Relaxed structures from a DFT study of the coincidence interface of Al-terminated θ-CuAl2(001) with two sheets of graphene

They can include metastable forms and reference structures, such as a clean host or a free molecule. Learned potentials proposed many of the starting structures, and made any amorphous part.

A slab (Al44C80Cu22), relaxed in r2SCAN+rVV10 with the first 40 atoms held:
146
Lattice="5.9905 5.9905 0 -11.981 5.9905 0 0 0 26.0812" pbc="T T F"
C 0 0 20.09
C 0.998 0.998 20.09
C -1.797 1.797 20.09
C -3.195 2.197 20.09
C 0.599 2.396 20.09
C -0.799 2.796 20.09
C -5.99 2.995 20.09
C 2.995 2.995 20.09
C 1.597 3.395 20.09
C -3.594 3.594 20.09
C -4.992 3.994 20.09
C 3.994 3.994 20.09
C -1.198 4.193 20.09
C -2.596 4.593 20.09
C -7.788 4.792 20.09
C 1.198 4.792 20.09
C -9.185 5.192 20.09
C -0.2 5.192 20.09
C -5.391 5.391 20.09
C 3.594 5.391 20.09
C -6.789 5.791 20.09
C 2.197 5.791 20.09
C -2.995 5.99 20.09
C -4.393 6.39 20.09
C 4.593 6.39 20.09
C -9.585 6.59 20.09
C -0.599 6.59 20.09
C -1.997 6.989 20.09
C -7.189 7.189 20.09
C 1.797 7.189 20.09
C -8.586 7.588 20.09
C 0.399 7.588 20.09
C -4.792 7.788 20.09
C -6.19 8.187 20.09
C -2.396 8.387 20.09
C -3.794 8.786 20.09
C -1.398 9.385 20.09
C -6.59 9.585 20.09
C -4.193 10.184 20.09
C -5.591 10.583 20.09
Cu -2.638 1.615 5.441
Cu -5.566 4.546 5.409
Cu 0.326 4.547 5.354
Cu -8.602 7.582 5.382
Cu -2.632 7.601 5.374
Cu -5.629 10.569 5.415
Al -0.647 0.581 6.527
Al 1.358 2.538 6.467
Al -9.608 5.558 6.494
Al -3.616 5.608 6.53
Al 2.367 5.589 6.495
Al -6.616 6.542 6.473
Al -0.631 6.596 6.456
Al -4.654 8.56 6.498
Al -7.65 9.604 6.525
Al -1.605 9.6 6.479
Al -4.642 2.551 6.619
Al -1.704 3.612 6.567
Cu 0.368 4.575 7.687
Cu -2.624 7.615 7.736
Cu -2.621 1.574 7.846
Cu -5.609 4.604 7.793
Cu -8.597 7.563 7.761
Cu -5.633 10.553 7.802
Al 2.464 3.668 8.81
Al -1.705 5.529 8.84
Al -0.576 2.51 8.901
Al -7.681 5.508 8.921
Al -10.644 6.597 8.883
Al 1.323 6.64 8.908
Al -4.67 6.65 8.929
Al -0.562 8.535 8.894
Al -3.618 9.611 8.919
Al -3.563 3.63 8.964
Al 4.347 5.528 8.954
Al -6.57 8.529 8.955
Cu 0.344 4.599 10.048
Cu -2.614 7.554 10.112
Cu -5.622 4.612 10.174
Cu -8.581 7.539 10.165
Cu -2.581 1.574 10.321
Cu -5.635 10.521 10.276
Al 1.365 2.582 11.012
Al -0.454 0.605 11.199
Al 2.449 5.432 11.157
Al -0.538 6.617 11.182
Al -1.708 9.607 11.186
Al -4.65 2.56 11.312
Al -1.697 3.722 11.268
Al -9.663 5.529 11.284
Al -4.621 8.541 11.321
Al -3.682 5.671 11.418
Al -6.567 6.675 11.396
Al -7.569 9.475 11.413
Cu 0.355 4.452 12.509
Cu -2.564 7.649 12.515
Cu -5.697 4.562 12.596
Cu -8.866 7.495 12.65
Al -2.327 1.51 12.934
Al 0.403 1.997 13.338
Al -7.934 5.259 13.33
Al 2.604 3.845 13.37
Al -3.529 3.883 13.524
Al -1.58 5.65 13.529
Al 1.277 6.454 13.545
Al -0.472 8.401 13.502
C 0.032 0.069 16.73
C -0.371 1.462 16.747
C 2.025 2.061 16.744
C -5.958 3.067 16.742
C 3.028 3.063 16.738
C -3.561 3.665 16.744
C -6.362 4.46 16.735
C 2.624 4.458 16.746
C -7.756 4.863 16.722
C -3.968 5.061 16.739
C 5.02 5.057 16.725
C -5.361 5.463 16.731
C 3.628 5.461 16.744
C -10.556 5.657 16.721
C -1.571 5.657 16.744
C -2.967 6.063 16.74
C -8.16 6.257 16.722
C -9.553 6.659 16.731
C -5.764 6.856 16.717
C -7.157 7.26 16.719
C -3.37 7.455 16.726
C -4.762 7.858 16.713
C -0.973 8.053 16.742
C -2.368 8.457 16.73
C -7.56 8.651 16.722
C -5.165 9.251 16.708
C -6.558 9.655 16.715
C -2.77 9.849 16.719
C -4.163 10.254 16.713
C -1.764 1.866 16.755
C 0.632 2.465 16.752
C -4.564 2.661 16.751
C -2.166 3.259 16.755
C 0.228 3.859 16.759
C -1.165 4.261 16.756
C 1.23 4.861 16.76
C 0.826 6.255 16.757
C -0.568 6.66 16.756
C 3.225 6.854 16.754
C 1.831 7.259 16.757

A slab (Al46C80Cu23), relaxed in r2SCAN+rVV10 with the first 40 atoms held:
149
Lattice="5.9905 5.9905 0 -11.981 5.9905 0 0 0 26.0812" pbc="T T F"
C 0 0 20.09
C -0.399 1.398 20.09
C -1.797 1.797 20.09
C 1.997 1.997 20.09
C 0.599 2.396 20.09
C -4.593 2.596 20.09
C -5.99 2.995 20.09
C 2.995 2.995 20.09
C -2.197 3.195 20.09
C -3.594 3.594 20.09
C 0.2 3.794 20.09
C -1.198 4.193 20.09
C -6.39 4.393 20.09
C 2.596 4.393 20.09
C -7.788 4.792 20.09
C 1.198 4.792 20.09
C -3.994 4.992 20.09
C 4.992 4.992 20.09
C -5.391 5.391 20.09
C 3.594 5.391 20.09
C -10.583 5.591 20.09
C -1.597 5.591 20.09
C -2.995 5.99 20.09
C -8.187 6.19 20.09
C 0.799 6.19 20.09
C -9.585 6.59 20.09
C -0.599 6.59 20.09
C -5.791 6.789 20.09
C 3.195 6.789 20.09
C -7.189 7.189 20.09
C 1.797 7.189 20.09
C -3.395 7.388 20.09
C -4.792 7.788 20.09
C -0.998 7.987 20.09
C -2.396 8.387 20.09
C -7.588 8.586 20.09
C -5.192 9.185 20.09
C -6.59 9.585 20.09
C -2.796 9.784 20.09
C -4.193 10.184 20.09
Cu 3.321 4.286 5.209
Cu 0.287 1.302 5.259
Cu -2.666 4.243 5.275
Cu -5.638 7.274 5.256
Cu 0.315 7.329 5.28
Cu -2.632 10.26 5.271
Al 2.286 2.292 6.347
Al 1.323 5.32 6.321
Al 4.289 6.307 6.326
Al -6.622 9.322 6.323
Al -3.661 2.262 6.409
Al -6.606 3.326 6.444
Al -0.665 3.296 6.419
Al -4.638 5.274 6.379
Al -1.622 6.212 6.382
Al -7.686 6.328 6.357
Al -3.576 8.203 6.37
Al -4.679 11.281 6.351
Cu 3.293 4.302 7.573
Cu -5.643 7.281 7.632
Cu -2.664 10.274 7.633
Cu 0.295 1.291 7.665
Cu -2.673 4.259 7.671
Cu 0.322 7.271 7.672
Al -7.742 8.23 8.627
Al 1.238 3.356 8.73
Al -6.561 5.2 8.731
Al 5.272 5.293 8.749
Al -9.624 6.355 8.706
Al -4.733 9.338 8.696
Al -1.723 2.227 8.84
Al -4.669 3.289 8.847
Al -0.612 5.208 8.788
Al -3.588 6.324 8.791
Al 2.371 6.338 8.786
Al -1.705 8.236 8.802
Cu 3.257 4.339 9.988
Cu 0.266 1.308 10.148
Cu -2.659 4.252 10.065
Cu -5.595 7.293 10.062
Cu 0.386 7.255 10.062
Cu -2.684 10.308 10.079
Al -4.877 11.105 10.8
Al -7.708 6.392 10.914
Al -9.603 8.273 10.937
Al -6.747 9.259 10.909
Al -6.583 3.37 11.043
Al -1.693 6.341 11.057
Al -4.665 5.295 11.184
Al -3.554 8.294 11.154
Al -0.636 3.351 11.273
Al 4.277 6.24 11.346
Al -3.608 2.238 11.361
Al 1.481 5.404 11.448
Cu 3.501 4.047 12.505
Cu -2.7 4.343 12.509
Cu 0.179 7.394 12.496
Al 0.661 0.966 12.733
Al -5.727 7.426 12.724
Al -9.22 4.912 12.848
Cu -6.794 5.239 12.992
Al -8.443 7.572 13.244
Al -5.99 10.295 13.215
Al -4.941 3.626 13.358
Al -0.549 5.21 13.411
Al -3.103 6.551 13.395
Al 1.318 3.422 13.461
Al -1.537 8.844 13.592
Cu -4.005 8.779 13.699
C 0.927 0.993 16.728
C -1.872 1.786 16.718
C -3.265 2.19 16.724
C 0.523 2.385 16.731
C -0.87 2.789 16.728
C 2.921 2.986 16.736
C 1.527 3.39 16.736
C -3.667 3.583 16.735
C -5.061 3.987 16.74
C 3.923 3.989 16.729
C -1.274 4.182 16.743
C -2.665 4.586 16.745
C -7.863 4.784 16.741
C 1.125 4.784 16.748
C -9.256 5.187 16.737
C -5.467 5.381 16.738
C 3.519 5.382 16.723
C -6.86 5.785 16.733
C 2.127 5.785 16.734
C 5.914 5.981 16.724
C -4.465 6.383 16.741
C 4.522 6.384 16.717
C -9.661 6.58 16.733
C -7.263 7.178 16.731
C 1.723 7.178 16.735
C -8.657 7.583 16.731
C -4.87 7.777 16.737
C -6.262 8.181 16.732
C -3.866 8.781 16.74
C -6.665 9.575 16.729
C -4.269 10.176 16.738
C -5.662 10.578 16.729
C -0.269 5.186 16.751
C -3.07 5.979 16.751
C -0.673 6.58 16.764
C -2.067 6.983 16.768
C 0.331 7.582 16.755
C -2.471 8.375 16.765
C -0.073 8.974 16.755
C -1.468 9.379 16.751

A slab (Al48C80Cu24), relaxed in r2SCAN+rVV10 with the first 40 atoms held:
152
Lattice="5.9905 5.9905 0 -11.981 5.9905 0 0 0 26.0812" pbc="T T F"
C -0.388 1.387 20.09
C -1.786 1.786 20.09
C 0.61 2.385 20.09
C -4.582 2.585 20.09
C -2.185 3.184 20.09
C -3.583 3.583 20.09
C 0.211 3.783 20.09
C -1.187 4.182 20.09
C -6.379 4.382 20.09
C 2.607 4.382 20.09
C -7.777 4.781 20.09
C 1.209 4.781 20.09
C -3.983 4.981 20.09
C -5.38 5.38 20.09
C 3.605 5.38 20.09
C -10.572 5.58 20.09
C -1.586 5.58 20.09
C -2.984 5.979 20.09
C -8.176 6.179 20.09
C 0.81 6.179 20.09
C -9.574 6.578 20.09
C -0.588 6.578 20.09
C -5.78 6.778 20.09
C 3.206 6.778 20.09
C -7.177 7.177 20.09
C 1.808 7.177 20.09
C -3.384 7.377 20.09
C -4.781 7.777 20.09
C -9.973 7.976 20.09
C -0.987 7.976 20.09
C -2.385 8.376 20.09
C -7.577 8.575 20.09
C -8.975 8.975 20.09
C 0.011 8.975 20.09
C -5.181 9.174 20.09
C -6.578 9.574 20.09
C -2.784 9.773 20.09
C -4.182 10.173 20.09
C -6.978 10.971 20.09
C -5.979 11.97 20.09
Cu -0.438 1.338 5.033
Cu 2.558 4.332 5.033
Cu -3.438 4.336 5.058
Cu -6.425 7.323 5.058
Cu -0.439 7.333 5.057
Cu -3.428 10.322 5.057
Al 1.566 2.329 6.139
Al 3.549 6.337 6.139
Al -4.425 2.331 6.174
Al -1.427 3.348 6.164
Al -5.442 5.318 6.187
Al 0.548 5.321 6.163
Al -8.43 6.335 6.174
Al -2.442 6.338 6.171
Al -4.423 8.319 6.171
Al -7.413 9.334 6.164
Al -1.424 9.337 6.186
Al -5.44 11.309 6.163
Cu -0.438 1.338 7.419
Cu -3.434 4.336 7.447
Cu 2.558 4.333 7.419
Cu -6.425 7.327 7.447
Cu -0.44 7.329 7.446
Cu -3.432 10.32 7.446
Al -2.478 2.295 8.574
Al -5.471 3.376 8.606
Al 0.518 3.378 8.569
Al -7.385 5.29 8.606
Al -1.399 5.294 8.604
Al 4.598 5.288 8.569
Al -10.378 6.371 8.573
Al -4.389 6.372 8.598
Al 1.6 6.373 8.573
Al -8.465 8.283 8.574
Al -2.477 8.284 8.597
Al -5.467 9.362 8.604
Cu -0.437 1.338 9.81
Cu -3.433 4.332 9.847
Cu 2.558 4.333 9.81
Cu -6.429 7.328 9.847
Cu -0.436 7.328 9.845
Cu -3.433 10.325 9.845
Al -4.385 2.29 10.996
Al 1.611 2.285 10.954
Al -1.383 3.381 10.976
Al -5.475 5.285 11.003
Al 0.515 5.279 10.975
Al -8.47 6.376 10.996
Al -2.479 6.375 11.003
Al 3.505 6.381 10.954
Al -4.385 8.281 11.003
Al -7.38 9.377 10.976
Al -1.389 9.371 11
Al -5.482 11.276 10.975
Cu -0.437 1.338 12.247
Cu 2.558 4.333 12.247
Cu -3.425 4.33 12.302
Cu -6.431 7.336 12.302
Cu -0.434 7.321 12.299
Cu -3.44 10.327 12.299
Al -2.5 2.243 13.241
Al -1.31 5.208 13.236
Al -10.357 6.421 13.242
Al 1.65 6.394 13.242
Al -8.517 8.261 13.241
Al -5.553 9.45 13.236
Al -5.509 3.413 13.263
Al 0.532 3.364 13.258
Al -7.347 5.252 13.263
Al 4.584 5.303 13.258
Al -4.35 6.41 13.272
Al -2.511 8.25 13.272
C -1.891 1.682 16.741
C -3.285 2.086 16.748
C 0.505 2.281 16.735
C -0.889 2.685 16.743
C 1.508 3.283 16.734
C -3.687 3.479 16.747
C -5.081 3.883 16.738
C -2.685 4.481 16.749
C -7.882 4.676 16.739
C 1.104 4.677 16.744
C -9.275 5.08 16.746
C -5.485 5.276 16.738
C 3.501 5.275 16.735
C -6.878 5.68 16.738
C 2.106 5.68 16.739
C -3.088 5.874 16.744
C -4.482 6.279 16.735
C 4.504 6.278 16.734
C -9.678 6.473 16.747
C -11.071 6.877 16.739
C -2.086 6.876 16.744
C -7.282 7.074 16.747
C 1.703 7.073 16.747
C -8.675 7.476 16.748
C 0.31 7.476 16.746
C -4.887 7.673 16.744
C -6.28 8.076 16.749
C -2.49 8.271 16.738
C -3.884 8.675 16.744
C -9.078 8.869 16.741
C -0.094 8.87 16.739
C -1.487 9.274 16.738
C -8.076 9.872 16.743
C -6.083 11.864 16.744
C -1.292 4.078 16.754
C -0.289 5.08 16.753
C -0.692 6.473 16.75
C -6.683 9.469 16.754
C -4.287 10.068 16.75
C -5.68 10.472 16.753

A slab (Al48C80Cu24), relaxed in r2SCAN+rVV10 with the first 40 atoms held:
152
Lattice="5.9905 5.9905 0 -11.981 5.9905 0 0 0 26.0812" pbc="T T F"
C -0.367 1.366 20.09
C -1.765 1.765 20.09
C 0.631 2.364 20.09
C -4.561 2.564 20.09
C -2.164 3.163 20.09
C -3.562 3.562 20.09
C 0.232 3.762 20.09
C -1.166 4.161 20.09
C -6.358 4.361 20.09
C 2.628 4.361 20.09
C -7.756 4.76 20.09
C 1.23 4.76 20.09
C -3.962 4.96 20.09
C -5.359 5.359 20.09
C 3.626 5.359 20.09
C -10.551 5.559 20.09
C -1.565 5.559 20.09
C -2.963 5.958 20.09
C -8.155 6.158 20.09
C 0.831 6.158 20.09
C -9.553 6.557 20.09
C -0.567 6.557 20.09
C -5.759 6.757 20.09
C 3.227 6.757 20.09
C -7.157 7.157 20.09
C 1.829 7.157 20.09
C -3.363 7.356 20.09
C -4.76 7.756 20.09
C -9.952 7.955 20.09
C -0.966 7.955 20.09
C -2.364 8.355 20.09
C -7.556 8.554 20.09
C -8.954 8.954 20.09
C 0.032 8.954 20.09
C -5.16 9.153 20.09
C -6.557 9.553 20.09
C -2.763 9.752 20.09
C -4.161 10.152 20.09
C -6.957 10.95 20.09
C -5.958 11.949 20.09
Cu -0.241 1.491 5.046
Cu 2.754 4.487 5.046
Cu -3.241 4.489 5.066
Cu -6.23 7.478 5.066
Cu -0.244 7.486 5.066
Cu -3.233 10.474 5.066
Al -4.231 2.485 6.181
Al 1.763 2.482 6.154
Al -1.23 3.502 6.174
Al -5.246 5.473 6.193
Al 0.744 5.476 6.175
Al -8.234 6.488 6.181
Al -2.247 6.492 6.18
Al 3.744 6.492 6.154
Al -4.227 8.472 6.18
Al -7.217 9.489 6.174
Al -1.228 9.491 6.193
Al -5.243 11.462 6.175
Cu -0.241 1.492 7.432
Cu 2.754 4.487 7.432
Cu -3.237 4.489 7.454
Cu -6.229 7.482 7.454
Cu -0.244 7.484 7.455
Cu -3.235 10.475 7.455
Al -2.281 2.449 8.585
Al -5.274 3.53 8.614
Al 0.714 3.532 8.583
Al -7.189 5.445 8.614
Al -1.202 5.449 8.613
Al 4.794 5.443 8.583
Al -10.181 6.524 8.585
Al -4.192 6.526 8.604
Al 1.796 6.528 8.585
Al -8.269 8.438 8.585
Al -2.28 8.439 8.606
Al -5.27 9.516 8.613
Cu -0.241 1.492 9.823
Cu 2.754 4.488 9.823
Cu -3.237 4.486 9.854
Cu -6.233 7.482 9.854
Cu -0.241 7.483 9.855
Cu -3.236 10.478 9.855
Al -4.19 2.444 11.005
Al 1.807 2.439 10.968
Al -1.186 3.536 10.986
Al -5.279 5.439 11.007
Al 0.712 5.435 10.987
Al -8.275 6.529 11.005
Al -2.285 6.528 11.011
Al 3.702 6.535 10.968
Al -4.19 8.433 11.011
Al -7.183 9.533 10.986
Al -1.193 9.526 11.013
Al -5.283 11.431 10.987
Cu -0.24 1.494 12.262
Cu -3.227 4.483 12.307
Cu 2.756 4.488 12.262
Cu -6.236 7.492 12.307
Cu -0.24 7.479 12.311
Cu -3.24 10.479 12.311
Al -2.309 2.394 13.247
Al -1.117 5.367 13.246
Al -8.325 8.41 13.247
Al -5.351 9.601 13.246
Al 0.726 3.525 13.268
Al -5.309 3.571 13.272
Al -7.148 5.409 13.272
Al 4.787 5.455 13.268
Al -4.172 6.547 13.288
Al 1.84 6.546 13.258
Al -10.163 6.568 13.258
Al -2.332 8.387 13.272
C -1.843 1.688 16.745
C 0.553 2.286 16.738
C -0.841 2.691 16.745
C 1.556 3.289 16.737
C -3.639 3.484 16.75
C -5.033 3.889 16.739
C -7.834 4.683 16.739
C 1.152 4.683 16.746
C -9.227 5.086 16.745
C -5.437 5.282 16.742
C 3.549 5.281 16.738
C -6.83 5.686 16.739
C 2.155 5.685 16.74
C -3.039 5.88 16.744
C -4.434 6.284 16.737
C 4.552 6.284 16.737
C -9.63 6.479 16.747
C -0.644 6.48 16.749
C -11.024 6.883 16.74
C -2.038 6.882 16.743
C -7.234 7.08 16.75
C 1.751 7.08 16.747
C 0.358 7.482 16.745
C -4.839 7.679 16.744
C -2.442 8.277 16.737
C -3.836 8.681 16.743
C -9.031 8.875 16.745
C -0.046 8.875 16.739
C -1.439 9.28 16.736
C -8.028 9.878 16.745
C -4.239 10.074 16.749
C -6.036 11.87 16.746
C -3.236 2.092 16.752
C -1.244 4.084 16.754
C -2.636 4.487 16.75
C -0.241 5.086 16.754
C -8.627 7.482 16.752
C -6.232 8.082 16.75
C -6.635 9.475 16.754
C -5.632 10.478 16.754

A slab (Al48C80Cu24), relaxed in r2SCAN+rVV10 with the first 40 atoms held:
152
Lattice="5.9905 5.9905 0 -11.981 5.9905 0 0 0 26.0812" pbc="T T F"
C 0 0 20.09
C -0.399 1.398 20.09
C -1.797 1.797 20.09
C 1.997 1.997 20.09
C 0.599 2.396 20.09
C -4.593 2.596 20.09
C -5.99 2.995 20.09
C 2.995 2.995 20.09
C -2.197 3.195 20.09
C -3.594 3.594 20.09
C 0.2 3.794 20.09
C -1.198 4.193 20.09
C -6.39 4.393 20.09
C 2.596 4.393 20.09
C -7.788 4.792 20.09
C 1.198 4.792 20.09
C -3.994 4.992 20.09
C 4.992 4.992 20.09
C -5.391 5.391 20.09
C 3.594 5.391 20.09
C -10.583 5.591 20.09
C -1.597 5.591 20.09
C -2.995 5.99 20.09
C -8.187 6.19 20.09
C 0.799 6.19 20.09
C -9.585 6.59 20.09
C -0.599 6.59 20.09
C -5.791 6.789 20.09
C 3.195 6.789 20.09
C -7.189 7.189 20.09
C 1.797 7.189 20.09
C -3.395 7.388 20.09
C -4.792 7.788 20.09
C -0.998 7.987 20.09
C -2.396 8.387 20.09
C -7.588 8.586 20.09
C -5.192 9.185 20.09
C -6.59 9.585 20.09
C -2.796 9.784 20.09
C -4.193 10.184 20.09
Cu -0.068 0.986 5.046
Cu 2.925 3.98 5.043
Cu -6.056 6.97 5.038
Cu -3.059 9.966 5.035
Cu -3.06 3.977 5.057
Cu -0.065 6.971 5.06
Al -8.06 5.981 6.147
Al -4.052 7.962 6.145
Al 1.936 1.975 6.157
Al -1.055 2.992 6.176
Al -5.068 4.962 6.169
Al 0.919 4.964 6.177
Al -2.068 5.98 6.175
Al 3.919 5.983 6.155
Al 1.937 7.964 6.174
Al -7.045 8.982 6.158
Al -1.052 8.979 6.17
Al -5.07 10.955 6.158
Cu -0.069 0.983 7.433
Cu -3.061 3.976 7.446
Cu 2.928 3.98 7.43
Cu -6.055 6.972 7.425
Cu -0.065 6.972 7.45
Cu -3.061 9.966 7.421
Al -2.105 1.938 8.588
Al -5.095 3.016 8.609
Al 0.889 3.022 8.588
Al -7.012 4.931 8.576
Al -1.027 4.936 8.609
Al -10.01 6.018 8.567
Al -4.018 6.016 8.581
Al 1.97 6.018 8.589
Al -8.095 7.928 8.568
Al -2.103 7.925 8.581
Al -5.099 9.011 8.575
Al -7.017 10.927 8.586
Cu -0.066 0.982 9.829
Cu -3.062 3.977 9.848
Cu 2.928 3.976 9.826
Cu -6.058 6.972 9.817
Cu -3.062 9.968 9.814
Cu -0.067 6.972 9.852
Al -1.019 3.026 10.992
Al -5.107 4.928 10.983
Al 0.889 4.924 10.993
Al -8.104 6.023 10.959
Al -2.108 6.017 11.005
Al 3.877 6.022 10.98
Al -10.003 7.923 10.973
Al -4.009 7.92 10.963
Al 1.974 7.927 11.008
Al -7.007 9.02 10.968
Al -1.022 9.023 10.983
Al -5.105 10.912 10.968
Cu -0.064 0.974 12.274
Cu -3.065 3.978 12.309
Cu 2.936 3.974 12.275
Cu -6.059 6.976 12.257
Cu -0.068 6.975 12.309
Cu -3.066 9.969 12.256
Al -5.185 3.104 13.24
Al -9.968 6.046 13.233
Al -8.13 7.887 13.232
Al -5.116 9.027 13.244
Al -6.96 10.871 13.234
Al -2.134 1.893 13.262
Al 0.883 3.027 13.264
Al -7.026 4.946 13.264
Al -0.956 4.867 13.25
Al 2.019 6.042 13.263
Al -3.995 6.065 13.252
Al -2.157 7.906 13.251
C 0.94 0.964 16.74
C -1.861 1.759 16.732
C -3.255 2.164 16.74
C 0.535 2.358 16.73
C -0.858 2.762 16.733
C 2.933 2.957 16.74
C 1.539 3.361 16.729
C -3.657 3.557 16.743
C -5.051 3.96 16.741
C 3.936 3.96 16.744
C -1.262 4.155 16.738
C -2.655 4.559 16.742
C -7.851 4.754 16.729
C 1.135 4.755 16.733
C -9.245 5.159 16.738
C -0.258 5.159 16.737
C -5.454 5.353 16.735
C 3.532 5.353 16.736
C -6.848 5.757 16.728
C 2.138 5.758 16.731
C -3.057 5.952 16.742
C 5.928 5.952 16.745
C -4.451 6.356 16.732
C 4.534 6.355 16.736
C -9.648 6.552 16.744
C -0.662 6.552 16.743
C -2.055 6.954 16.741
C -7.252 7.152 16.738
C 1.733 7.152 16.74
C -8.645 7.555 16.743
C 0.34 7.555 16.743
C -4.856 7.75 16.733
C -6.249 8.154 16.742
C -2.459 8.348 16.733
C -3.853 8.753 16.733
C -0.063 8.948 16.742
C -1.456 9.351 16.735
C -4.257 10.147 16.743
C -6.653 9.547 16.753
C -5.65 10.55 16.753

A slab (Al50C80Cu25), relaxed in r2SCAN+rVV10 with the first 40 atoms held:
155
Lattice="5.9905 5.9905 0 -11.981 5.9905 0 0 0 26.0812" pbc="T T F"
C 0 0 20.09
C -0.399 1.398 20.09
C -1.797 1.797 20.09
C 1.997 1.997 20.09
C 0.599 2.396 20.09
C -4.593 2.596 20.09
C -5.99 2.995 20.09
C 2.995 2.995 20.09
C -2.197 3.195 20.09
C -3.594 3.594 20.09
C 0.2 3.794 20.09
C -1.198 4.193 20.09
C -6.39 4.393 20.09
C 2.596 4.393 20.09
C -7.788 4.792 20.09
C 1.198 4.792 20.09
C -3.994 4.992 20.09
C 4.992 4.992 20.09
C -5.391 5.391 20.09
C 3.594 5.391 20.09
C -10.583 5.591 20.09
C -1.597 5.591 20.09
C -2.995 5.99 20.09
C -8.187 6.19 20.09
C 0.799 6.19 20.09
C -9.585 6.59 20.09
C -0.599 6.59 20.09
C -5.791 6.789 20.09
C 3.195 6.789 20.09
C -7.189 7.189 20.09
C 1.797 7.189 20.09
C -3.395 7.388 20.09
C -4.792 7.788 20.09
C -0.998 7.987 20.09
C -2.396 8.387 20.09
C -7.588 8.586 20.09
C -5.192 9.185 20.09
C -6.59 9.585 20.09
C -2.796 9.784 20.09
C -4.193 10.184 20.09
Cu -2.953 2.053 4.35
Cu 0.028 5.038 4.328
Cu -5.904 5.054 4.375
Cu -8.944 8.049 4.361
Cu -2.954 8.082 4.353
Cu -5.962 11.041 4.379
Al -1.976 4.062 5.435
Al 2.028 6.038 5.418
Al -0.969 7.041 5.43
Al -0.945 1.084 5.507
Al -4.963 3.035 5.498
Al 1.041 3.05 5.454
Al -7.915 4.07 5.478
Al 4.008 4.059 5.517
Al -9.928 6.045 5.494
Al -3.925 6.079 5.479
Al -6.944 7.049 5.456
Al -4.979 9.002 5.467
Cu -2.968 2.045 6.741
Cu 0.037 5.044 6.718
Cu -5.945 11.02 6.747
Cu -5.922 5.074 6.765
Cu -8.943 8.04 6.768
Cu -2.941 8.068 6.755
Al 0.973 1.113 7.888
Al -0.937 3.006 7.873
Al -3.888 4.104 7.919
Al 2.078 4.079 7.898
Al -7.977 6.021 7.9
Al -2.004 6.023 7.892
Al 3.982 5.972 7.887
Al -4.968 7.109 7.933
Al 0.994 7.079 7.867
Al -6.911 8.984 7.94
Al -0.898 9.012 7.904
Al -3.908 10.085 7.892
Cu -2.97 2.02 9.133
Cu 0.032 5.041 9.078
Cu -5.933 5.081 9.151
Cu -8.963 8.042 9.185
Cu -2.935 8.073 9.173
Cu -5.955 11.02 9.155
Al -0.944 1.055 10.234
Al -7.972 4.148 10.241
Al -9.955 6.024 10.228
Al -0.876 7.13 10.232
Al -4.998 8.997 10.232
Al 0.951 2.993 10.275
Al -4.963 3.052 10.277
Al 4.008 4.043 10.329
Al -2.031 4.074 10.277
Al 2.077 5.923 10.273
Al -3.862 6.046 10.342
Al -6.926 7.089 10.272
Cu -0.038 5.039 11.443
Cu -2.992 2.003 11.559
Cu -5.848 5.115 11.604
Cu -8.999 7.96 11.691
Cu -3.004 8.143 11.66
Cu -5.905 10.94 11.705
Al -0.77 8.981 12.447
Al 0.646 1.298 12.471
Al 3.907 5.97 12.531
Al -9.177 5.027 12.595
Al 1.826 4.012 12.76
Al -1.633 6.434 12.767
Al 1.08 6.927 12.766
Al -1.221 3.191 12.863
Al -4.165 3.672 12.917
Al -7.08 6.78 12.994
Al -4.947 8.956 13.022
Al -7.53 9.451 13.014
Al -4.301 6.376 13.136
Cu -2.554 4.847 14.272
Al -0.034 5.057 14.289
C 0.934 1.13 16.726
C -0.459 1.532 16.739
C 1.937 2.132 16.74
C -3.26 2.329 16.739
C -4.655 2.736 16.738
C -2.256 3.325 16.74
C -5.062 4.129 16.729
C 3.928 4.127 16.735
C -6.453 4.532 16.719
C -2.665 4.728 16.714
C -4.065 5.134 16.728
C 4.931 5.13 16.721
C -9.252 5.325 16.709
C -10.645 5.729 16.71
C -6.856 5.925 16.715
C -8.249 6.328 16.714
C -4.463 6.528 16.74
C 4.529 6.521 16.729
C -5.855 6.93 16.729
C 3.136 6.926 16.743
C -3.46 7.53 16.746
C -8.651 7.72 16.726
C -1.061 8.129 16.747
C -6.257 8.322 16.727
C -7.65 8.724 16.729
C -3.861 8.922 16.723
C -5.255 9.325 16.717
C -1.465 9.52 16.722
C -2.859 9.924 16.715
C -5.657 10.717 16.711
C -0.863 2.921 16.766
C 1.538 3.523 16.77
C 0.142 3.922 16.781
C 2.537 4.53 16.763
C -0.262 5.328 16.773
C -1.664 5.739 16.766
C 2.136 5.925 16.768
C 0.744 6.335 16.779
C -2.066 7.129 16.761
C 0.335 7.727 16.755
